Relaxed structures from a DFT study of Si on Hf's site next to interstitial O in HfO2 (P21/c)

They can include metastable forms, forms that only their symmetry keeps from distorting, and reference structures, such as a clean host or a free molecule. Many lattices were held, and may come from another functional. Learned potentials proposed many of the starting structures, and made any amorphous part.

A supercell with the defect (47 Hf, 97 O and 1 Si atoms, charge +1, net moment 1 μB), relaxed in HSE06:
145
Lattice="-4.2489 10.3633 -5.2169 4.2489 10.3633 5.2169 11.0918 -5.1816 -5.2374" pbc="T T T"
Hf 7.755 5.395 -8.945
O 6.2 6.475 -7.952
O 6.646 3.734 -7.762
O 6.658 9.018 -7.718
O 8.375 0.642 -7.082
O 8.476 11.249 -7.06
O 3.386 6.032 -7.024
O 8.484 6.03 -7.033
Hf 5.103 4.923 -6.775
Hf 5.087 10.15 -6.753
Hf 7.352 2.298 -6.397
Hf 2.214 7.54 -6.328
Hf 7.324 7.551 -6.306
O 9.052 3.387 -6.109
O 3.888 3.476 -6.01
O -1.199 8.634 -5.967
O 3.912 8.642 -6.031
O 9.075 8.651 -6.011
O 9.017 -1.744 -5.944
O 10.836 1.238 -5.362
O 5.749 1.269 -5.423
O 5.747 6.433 -5.358
O 0.625 11.63 -5.351
O 10.854 -3.914 -5.348
O 0.598 6.471 -5.323
O 10.86 6.486 -5.35
O 5.745 11.622 -5.34
O 6.235 3.905 -5.146
O 1.147 9.14 -5.115
O 6.227 9.102 -5.117
O 11.276 9.338 -4.807
O 8.067 1.671 -4.495
O 8.056 6.884 -4.45
O 8.093 12.025 -4.458
O 2.949 12.087 -4.455
O 2.917 6.906 -4.424
O -2.183 12.089 -4.416
Hf 4.661 2.811 -4.166
Hf 9.753 2.789 -4.164
Hf 4.651 7.987 -4.151
Hf 9.832 13.082 -4.203
Hf 9.778 -2.393 -4.112
Hf 9.747 7.994 -4.125
Hf -0.321 8.085 -4.119
Hf -0.478 13.192 -4.114
Hf 4.651 13.177 -4.142
O -2.365 7.268 -4.016
Hf 6.883 0.202 -3.712
Hf 11.997 0.212 -3.702
Hf 1.75 5.4 -3.704
Hf 6.866 5.389 -3.731
Hf 11.968 5.39 -3.705
Hf 1.787 10.624 -3.711
Hf 6.875 10.577 -3.707
Hf 6.896 15.708 -3.678
O 8.583 -0.893 -3.395
O 3.451 4.29 -3.414
O 8.579 4.286 -3.446
O 8.553 9.427 -3.357
O -1.575 9.544 -3.425
O 3.482 9.505 -3.422
O 3.448 14.644 -3.372
O 8.6 14.611 -3.41
Si 11.905 10.133 -3.283
O 10.576 11.422 -2.94
O 5.31 1.32 -2.767
O 5.3 6.507 -2.756
O 10.417 1.331 -2.747
O 0.139 6.522 -2.742
O 10.416 6.516 -2.722
O 0.208 11.711 -2.723
O 5.319 11.696 -2.733
O 5.32 16.863 -2.717
O 5.773 -1.344 -2.495
O 5.771 3.846 -2.513
O 10.887 3.846 -2.512
O 0.59 3.858 -2.508
O 0.712 9.047 -2.505
O 5.779 9.026 -2.508
O 5.768 14.211 -2.489
O 10.948 8.993 -2.413
O 0.658 14.24 -2.398
O 7.622 6.062 -1.854
O 2.498 0.874 -1.819
O 7.624 0.89 -1.84
O 2.473 6.049 -1.826
O 12.734 6.068 -1.836
O 2.534 11.3 -1.844
O 7.639 11.27 -1.839
O 2.514 16.49 -1.832
Hf 4.21 -0.218 -1.539
Hf -0.901 4.914 -1.474
Hf 4.205 4.962 -1.541
Hf 9.322 4.962 -1.547
Hf 9.294 10.136 -1.518
Hf -0.893 10.161 -1.526
Hf 4.228 10.15 -1.542
Hf -0.884 15.398 -1.467
Hf 4.194 15.35 -1.525
Hf 1.284 18.001 -1.224
Hf 1.324 2.371 -1.083
Hf 6.435 2.376 -1.108
Hf 11.556 2.383 -1.094
Hf 1.31 7.546 -1.091
Hf 6.439 7.543 -1.112
Hf 1.351 12.728 -1.08
Hf 6.431 12.749 -1.088
Hf 11.567 7.501 -1.021
O 3.022 3.476 -0.792
O 8.136 3.488 -0.799
O 13.235 3.516 -0.786
O 8.141 8.649 -0.779
O 3.015 8.666 -0.823
O 2.993 13.893 -0.732
O -0.294 17.033 -0.364
O 4.87 6.445 -0.167
O 9.99 6.41 -0.105
O 4.861 11.64 -0.121
O 0.247 3.915 0.128
O 5.333 3.924 0.128
O 10.461 3.905 0.11
O 0.213 9.119 0.105
O 5.341 9.121 0.088
O 10.444 9.093 0.133
O 5.323 14.299 0.119
O 0.276 19.511 0.079
O 2.055 6.899 0.77
O 7.189 6.867 0.763
O 12.314 6.856 0.823
O 2.086 12.021 0.764
O 7.201 12.06 0.773
O 1.811 16.365 0.829
Hf 3.764 7.999 1.034
Hf 8.893 7.97 1.093
Hf 3.743 13.164 1.091
Hf 6.007 5.401 1.507
Hf 6.006 10.596 1.502
O 2.624 4.327 1.832
O 2.586 9.472 1.821
O 7.689 9.452 1.829
O 2.373 14.469 1.965
O 4.466 6.531 2.396
O 4.443 11.699 2.489
O 4.901 9.047 2.676
Hf 3.333 10.159 3.697
